Relaxed structures: CdAlBiTe

In CdAlBiTe, a fraction x of the Al atoms was replaced by Ga. Every composition used one cell of 12 atoms with 3 of these sites, and the atoms and the lattice relaxed.

CdAlBiTe (Cm), relaxed in r2SCAN (our DFT code):
{"group": "Cm", "cell": {"a": 7.875, "b": 4.546, "c": 7.948, "beta": 109.29}, "sites": [["Al", "2a", 0.0006, 0.5, 0.5018], ["Bi", "2a", 0.3724, 0.5, 0.6174], ["Cd", "2a", 0.4996, 0.5, 0.9988], ["Te", "2a", 0.3823, 0, 0.1467]]}

CdAlBiTe (Cm), relaxed in PBEsol (our DFT code):
{"group": "Cm", "cell": {"a": 7.833, "b": 4.522, "c": 7.886, "beta": 109.35}, "sites": [["Al", "2a", 0.4995, 0, 0.4984], ["Bi", "2a", 0.1273, 0, 0.3817], ["Cd", "2a", 0.4998, 0.5, 0.9996], ["Te", "2a", 0.1185, 0.5, 0.8557]]}

CdAlBiTe (Cm), relaxed in TM (VASP):
{"group": "Cm", "cell": {"a": 7.809, "b": 4.508, "c": 7.904, "beta": 109.24}, "sites": [["Al", "2a", 0.4994, 0, 0.4984], ["Bi", "2a", 0.1275, 0, 0.3827], ["Cd", "2a", 0.0005, 0, 0.0013], ["Te", "2a", 0.1177, 0.5, 0.8529]]}

CdAlBiTe (Cm), relaxed in HSE06 (our DFT code):
{"group": "Cm", "cell": {"a": 7.87, "b": 4.544, "c": 7.942, "beta": 109.29}, "sites": [["Al", "2a", 0.0006, 0.5, 0.5017], ["Bi", "2a", 0.3723, 0.5, 0.6169], ["Cd", "2a", 0.4998, 0.5, 0.9993], ["Te", "2a", 0.3823, 0, 0.1468]]}

CdAlBiTe (started in Cm), relaxed in HISS (our DFT code):
{"group": "R3m", "cell": {"a": 4.519, "c": 22.369}, "sites": [["Al", "3a", 0, 0, 0.5007], ["Bi", "3a", 0, 0, 0.8723], ["Cd", "3a", 0, 0, 0.9997], ["Te", "3a", 0, 0, 0.3822]]}

CdAlBiTe (Cm), relaxed in LDA (CP2K):
{"group": "Cm", "cell": {"a": 7.757, "b": 4.478, "c": 7.813, "beta": 109.34}, "sites": [["Al", "2a", 0.499, 0, 0.497], ["Bi", "2a", 0.1275, 0, 0.3824], ["Cd", "2a", 0.0003, 0, 0.001], ["Te", "2a", 0.1182, 0.5, 0.8548]]}

Cd3Al2GaBi3Te3 (Cm), relaxed in PBEsol (our DFT code):
{"group": "Cm", "cell": {"a": 7.827, "b": 13.553, "c": 7.896, "beta": 109.31}, "sites": [["Al", "4b", 0.3338, 0.1666, 0.5015], ["Bi", "2a", 0.46, 0, 0.3814], ["Bi", "4b", 0.4608, 0.3331, 0.3815], ["Cd", "2a", 0.3302, 0, 0.9992], ["Cd", "4b", 0.3345, 0.3345, 0.9994], ["Ga", "2a", 0.3309, 0.5, 0.4925], ["Te", "2a", 0.4505, 0.5, 0.8525], ["Te", "4b", 0.4527, 0.1666, 0.8578]]}

Cd3Al2GaBi3Te3 (Cm), relaxed in TM (VASP):
{"group": "Cm", "cell": {"a": 7.803, "b": 13.519, "c": 7.917, "beta": 109.15}, "sites": [["Al", "4b", 0.3331, 0.1667, 0.5019], ["Bi", "2a", 0.4579, 0, 0.3814], ["Bi", "4b", 0.4605, 0.333, 0.3827], ["Cd", "2a", 0.3312, 0, 0.0001], ["Cd", "4b", 0.3369, 0.3344, 0.0016], ["Ga", "2a", 0.3285, 0.5, 0.4922], ["Te", "2a", 0.4501, 0.5, 0.8495], ["Te", "4b", 0.4533, 0.1666, 0.8553]]}

Cd3Al2GaBi3Te3 (Cm), relaxed in HSE06 (our DFT code):
{"group": "Cm", "cell": {"a": 7.868, "b": 13.627, "c": 7.955, "beta": 109.26}, "sites": [["Al", "4b", 0.3337, 0.1666, 0.5012], ["Bi", "2a", 0.4598, 0, 0.3827], ["Bi", "4b", 0.4615, 0.3328, 0.3828], ["Cd", "2a", 0.3309, 0, 0.0002], ["Cd", "4b", 0.3347, 0.3343, 0.0004], ["Ga", "2a", 0.3309, 0.5, 0.4926], ["Te", "2a", 0.4502, 0.5, 0.8515], ["Te", "4b", 0.4518, 0.1666, 0.855]]}

Cd3Al2GaBi3Te3 (Cm), relaxed in HISS (our DFT code):
{"group": "Cm", "cell": {"a": 7.82, "b": 13.544, "c": 7.91, "beta": 109.25}, "sites": [["Al", "4b", 0.3336, 0.1666, 0.5008], ["Bi", "2a", 0.4606, 0, 0.3828], ["Bi", "4b", 0.4611, 0.3331, 0.3828], ["Cd", "2a", 0.3312, 0, 0.0004], ["Cd", "4b", 0.3346, 0.3344, 0.0005], ["Ga", "2a", 0.331, 0.5, 0.4927], ["Te", "2a", 0.4503, 0.5, 0.8512], ["Te", "4b", 0.4518, 0.1667, 0.8553]]}

Cd3Al2GaBi3Te3 (Cm), relaxed in LDA (CP2K):
{"group": "Cm", "cell": {"a": 7.751, "b": 13.423, "c": 7.827, "beta": 109.29}, "sites": [["Al", "4b", 0.3333, 0.1666, 0.4999], ["Bi", "2a", 0.4601, 0, 0.3819], ["Bi", "4b", 0.4609, 0.3331, 0.382], ["Cd", "2a", 0.3313, 0, 0.0007], ["Cd", "4b", 0.3348, 0.3344, 0.0009], ["Ga", "2a", 0.3307, 0.5, 0.4921], ["Te", "2a", 0.4506, 0.5, 0.8524], ["Te", "4b", 0.4523, 0.1666, 0.8566]]}

Cd3AlGa2Bi3Te3 (Cm), relaxed in PBEsol (our DFT code):
{"group": "Cm", "cell": {"a": 7.821, "b": 13.543, "c": 7.902, "beta": 109.28}, "sites": [["Al", "2a", 0.3349, 0.5, 0.5047], ["Bi", "2a", 0.4612, 0, 0.3816], ["Bi", "4b", 0.4602, 0.3336, 0.3813], ["Cd", "2a", 0.336, 0, 0.9993], ["Cd", "4b", 0.3315, 0.3321, 0.999], ["Ga", "4b", 0.3318, 0.1667, 0.4953], ["Te", "2a", 0.4537, 0.5, 0.8602], ["Te", "4b", 0.4513, 0.1667, 0.8545]]}

Cd3AlGa2Bi3Te3 (Cm), relaxed in HSE06 (our DFT code):
{"group": "Cm", "cell": {"a": 7.869, "b": 13.628, "c": 7.967, "beta": 109.24}, "sites": [["Al", "2a", 0.332, 0.5, 0.4958], ["Bi", "2a", 0.2046, 0, 0.6173], ["Bi", "4b", 0.2064, 0.3339, 0.6175], ["Cd", "2a", 0.3307, 0, 0.9999], ["Cd", "4b", 0.3347, 0.3323, 0.0002], ["Ga", "4b", 0.3349, 0.1667, 0.5046], ["Te", "2a", 0.214, 0.5, 0.143], ["Te", "4b", 0.2157, 0.1668, 0.1467]]}

Cd3AlGa2Bi3Te3 (Cm), relaxed in HISS (our DFT code):
{"group": "Cm", "cell": {"a": 7.815, "b": 13.535, "c": 7.917, "beta": 109.22}, "sites": [["Al", "2a", 0.3321, 0.5, 0.4963], ["Bi", "2a", 0.2053, 0, 0.6172], ["Bi", "4b", 0.206, 0.3335, 0.6174], ["Cd", "2a", 0.331, 0, 0.9998], ["Cd", "4b", 0.3344, 0.3322, 0], ["Ga", "4b", 0.3349, 0.1667, 0.5046], ["Te", "2a", 0.2142, 0.5, 0.1427], ["Te", "4b", 0.2157, 0.1666, 0.1471]]}

CdGaBiTe (Cm), relaxed in r2SCAN (our DFT code):
{"group": "Cm", "cell": {"a": 7.862, "b": 4.538, "c": 7.973, "beta": 109.21}, "sites": [["Bi", "2a", 0.3725, 0.5, 0.6177], ["Cd", "2a", 0, 0, 0], ["Ga", "2a", 0.0006, 0.5, 0.5018], ["Te", "2a", 0.3818, 0, 0.1452]]}

CdGaBiTe (Cm), relaxed in PBEsol (our DFT code):
{"group": "Cm", "cell": {"a": 7.817, "b": 4.512, "c": 7.905, "beta": 109.27}, "sites": [["Bi", "2a", 0.3727, 0.5, 0.6184], ["Cd", "2a", 0.0005, 0, 0.0012], ["Ga", "2a", 0.0006, 0.5, 0.5018], ["Te", "2a", 0.3812, 0, 0.1433]]}

CdGaBiTe (Cm), relaxed in HSE06 (our DFT code):
{"group": "Cm", "cell": {"a": 7.869, "b": 4.542, "c": 7.973, "beta": 109.22}, "sites": [["Bi", "2a", 0.3725, 0.5, 0.6175], ["Cd", "2a", 0.0002, 0, 0.0005], ["Ga", "2a", 0.0006, 0.5, 0.5018], ["Te", "2a", 0.3816, 0, 0.1449]]}

CdGaBiTe (Cm), relaxed in HISS (our DFT code):
{"group": "Cm", "cell": {"a": 7.811, "b": 4.509, "c": 7.923, "beta": 109.2}, "sites": [["Bi", "2a", 0.3724, 0.5, 0.6173], ["Cd", "2a", 0.0001, 0, 0.0003], ["Ga", "2a", 0.0006, 0.5, 0.5019], ["Te", "2a", 0.3818, 0, 0.1453]]}

CdGaBiTe (Cm), relaxed in LDA (CP2K):
{"group": "Cm", "cell": {"a": 7.742, "b": 4.469, "c": 7.837, "beta": 109.26}, "sites": [["Bi", "2a", 0.3728, 0.5, 0.6181], ["Cd", "2a", 0.4997, 0.5, 0.9995], ["Ga", "2a", 0.0011, 0.5, 0.5029], ["Te", "2a", 0.3813, 0, 0.1441]]}
